Relaxed structures from a DFT study of B on Ge's site next to interstitial H in Ge (Fd-3m); at the measured lattice

They can include metastable forms, forms that only their symmetry keeps from distorting, and reference structures, such as a clean host or a free molecule. Many lattices were held, and may come from another functional. Learned potentials proposed many of the starting structures, and made any amorphous part.

A supercell with the defect (1 B, 215 Ge and 1 H atoms), relaxed in r2SCAN:
217
Lattice="-16.9712 0.0001 0 -0.0001 16.9732 0 0 0 -16.9735" pbc="T T T"
Ge -1.93 9.304 -16.376
Ge -16.379 11.832 -16.376
Ge -16.264 0.704 -16.264
Ge -10.616 0.693 -16.268
Ge -4.944 0.704 -16.265
Ge -13.432 3.53 -16.263
Ge -7.765 3.544 -16.269
Ge -2.117 3.541 -16.266
Ge -16.252 6.361 -16.253
Ge -10.604 6.36 -16.263
Ge -4.914 6.401 -16.276
Ge -13.433 9.18 -16.252
Ge -7.778 9.19 -16.263
Ge -10.614 12.016 -16.266
Ge -4.946 11.999 -16.254
Ge -13.472 14.814 -16.274
Ge -7.777 14.843 -16.265
Ge -2.101 14.847 -16.254
Ge -12.018 2.114 -14.852
Ge -6.358 2.123 -14.854
Ge -0.705 2.123 -14.854
Ge -9.184 4.949 -14.852
Ge -3.528 4.962 -14.858
Ge -6.349 7.784 -14.856
Ge -0.697 7.799 -14.871
Ge -14.87 10.602 -14.873
Ge -9.193 10.608 -14.853
Ge -3.46 10.59 -14.905
Ge -12.031 13.431 -14.856
Ge -6.356 13.432 -14.85
Ge -0.69 13.363 -14.906
Ge -14.854 16.253 -14.857
Ge -9.192 16.261 -14.854
Ge -3.53 16.26 -14.851
Ge -14.841 4.941 -14.846
Ge -12.011 7.772 -14.845
Ge -2.114 6.381 -13.453
Ge -4.914 9.203 -13.473
Ge -13.454 12.013 -13.454
Ge -16.274 14.814 -13.473
Ge -13.44 0.698 -13.441
Ge -7.78 0.707 -13.442
Ge -2.119 0.704 -13.439
Ge -16.263 3.531 -13.434
Ge -10.605 3.533 -13.438
Ge -4.945 3.542 -13.443
Ge -13.431 6.358 -13.431
Ge -7.77 6.368 -13.441
Ge -16.252 9.181 -13.433
Ge -10.604 9.19 -13.432
Ge -7.778 12.018 -13.438
Ge -2.122 12.02 -13.444
Ge -10.615 14.846 -13.443
Ge -4.947 14.847 -13.434
Ge -14.849 2.116 -12.023
Ge -9.191 2.121 -12.024
Ge -3.531 2.126 -12.029
Ge -12.016 4.947 -12.02
Ge -6.359 4.953 -12.025
Ge -0.703 4.963 -12.035
Ge -14.841 7.774 -12.014
Ge -9.184 7.78 -12.022
Ge -3.528 7.785 -12.034
Ge -12.033 10.606 -12.035
Ge -6.343 10.606 -12.044
Ge -0.701 10.604 -12.034
Ge -14.854 13.432 -12.035
Ge -9.196 13.435 -12.029
Ge -3.53 13.433 -12.026
Ge -0.703 16.246 -12.045
Ge -12.022 16.263 -12.025
Ge -6.364 16.268 -12.028
Ge -16.267 0.694 -10.618
Ge -10.61 0.706 -10.61
Ge -4.951 0.711 -10.615
Ge -13.437 3.533 -10.605
Ge -7.778 3.538 -10.61
Ge -2.119 3.545 -10.618
Ge -16.263 6.362 -10.604
Ge -10.605 6.365 -10.605
Ge -4.945 6.37 -10.614
Ge -13.432 9.191 -10.603
Ge -7.765 9.196 -10.616
Ge -2.117 9.194 -10.614
Ge -16.265 12.016 -10.614
Ge -10.619 12.019 -10.619
Ge -4.949 12.02 -10.613
Ge -13.443 14.846 -10.615
Ge -2.12 14.849 -10.613
Ge -7.784 14.852 -10.614
Ge -12.021 2.121 -9.194
Ge -6.363 2.125 -9.197
Ge -0.701 2.131 -9.204
Ge -14.849 4.951 -9.188
Ge -9.191 4.952 -9.194
Ge -3.531 4.957 -9.198
Ge -12.019 7.78 -9.187
Ge -6.358 7.781 -9.195
Ge -0.705 7.781 -9.195
Ge -14.85 10.608 -9.195
Ge -9.202 10.605 -9.204
Ge -3.533 10.606 -9.2
Ge -12.026 13.435 -9.199
Ge -6.368 13.436 -9.204
Ge -0.704 13.436 -9.2
Ge -14.851 16.262 -9.196
Ge -9.195 16.267 -9.197
Ge -3.533 16.271 -9.204
Ge -13.441 0.707 -7.78
Ge -7.783 0.71 -7.783
Ge -2.125 0.717 -7.789
Ge -16.267 3.546 -7.766
Ge -10.61 3.538 -7.778
Ge -4.951 3.542 -7.784
Ge -13.44 6.368 -7.77
Ge -7.78 6.369 -7.779
Ge -2.119 6.366 -7.777
Ge -16.264 9.192 -7.777
Ge -10.616 9.195 -7.765
Ge -4.944 9.193 -7.776
Ge -13.437 12.018 -7.777
Ge -7.791 12.025 -7.79
Ge -2.122 12.021 -7.787
Ge -16.264 14.844 -7.777
Ge -10.615 14.852 -7.784
Ge -4.958 14.858 -7.792
Ge -14.851 2.124 -6.362
Ge -9.195 2.125 -6.366
Ge -3.533 2.132 -6.37
Ge -12.022 4.953 -6.362
Ge -6.364 4.956 -6.366
Ge -14.854 7.784 -6.352
Ge -9.192 7.781 -6.36
Ge -3.529 7.778 -6.359
Ge -6.377 10.606 -6.378
Ge -0.709 10.611 -6.368
Ge -14.846 13.433 -6.36
Ge -9.203 13.436 -6.369
Ge -3.539 13.442 -6.382
Ge -12.026 16.268 -6.367
Ge -6.368 16.271 -6.37
Ge -0.703 16.278 -6.377
Ge -0.703 4.973 -6.345
Ge -12.041 10.604 -6.345
Ge -10.615 0.712 -4.951
Ge -4.958 0.719 -4.957
Ge -7.784 3.542 -4.951
Ge -4.972 12.038 -4.972
Ge -7.793 14.858 -4.957
Ge -2.137 14.87 -4.969
Ge -16.264 0.705 -4.944
Ge -13.443 3.543 -4.945
Ge -2.12 3.541 -4.948
Ge -16.274 6.401 -4.913
Ge -10.615 6.37 -4.945
Ge -4.947 6.362 -4.946
Ge -13.472 9.201 -4.913
Ge -7.777 9.192 -4.942
Ge -2.101 9.182 -4.945
Ge -16.251 12 -4.947
Ge -10.614 12.019 -4.947
Ge -13.433 14.847 -4.946
Ge -3.578 10.573 -3.578
Ge -0.664 13.48 -3.579
Ge -12.026 2.127 -3.534
Ge -6.368 2.132 -3.535
Ge -0.704 2.128 -3.535
Ge -14.854 4.963 -3.53
Ge -9.196 4.956 -3.534
Ge -3.53 4.954 -3.532
Ge -12.031 7.784 -3.53
Ge -6.356 7.778 -3.53
Ge -0.689 7.834 -3.462
Ge -14.903 10.587 -3.462
Ge -9.198 10.606 -3.535
Ge -12.025 13.431 -3.53
Ge -6.381 13.442 -3.541
Ge -14.846 16.262 -3.532
Ge -9.203 16.271 -3.535
Ge -3.539 16.283 -3.541
Ge -2.292 12.198 -2.297
Ge -13.437 0.705 -2.117
Ge -7.791 0.717 -2.124
Ge -2.121 0.714 -2.12
Ge -16.265 3.541 -2.115
Ge -10.619 3.547 -2.117
Ge -4.949 3.541 -2.119
Ge -13.454 6.382 -2.112
Ge -7.778 6.366 -2.117
Ge -2.121 6.372 -2.119
Ge -10.614 9.193 -2.115
Ge -4.946 9.182 -2.098
Ge -13.448 12.019 -2.118
Ge -7.787 12.021 -2.12
Ge -16.251 14.848 -2.099
Ge -10.614 14.848 -2.119
Ge -4.972 14.872 -2.137
Ge -16.378 9.303 -1.93
H -1.319 11.179 -1.285
Ge -14.85 2.123 -0.707
Ge -9.202 2.132 -0.704
Ge -3.534 2.128 -0.706
Ge -12.033 4.963 -0.705
Ge -6.343 4.972 -0.705
Ge -0.701 4.962 -0.703
Ge -14.869 7.801 -0.7
Ge -9.193 7.781 -0.706
Ge -3.46 7.833 -0.689
Ge -12.032 10.604 -0.703
Ge -6.368 10.61 -0.709
Ge -14.903 13.364 -0.686
Ge -9.198 13.435 -0.705
Ge -3.578 13.479 -0.672
Ge -12.041 16.246 -0.703
Ge -6.377 16.278 -0.705
Ge -0.709 16.27 -0.71
B -0.539 10.442 -0.541
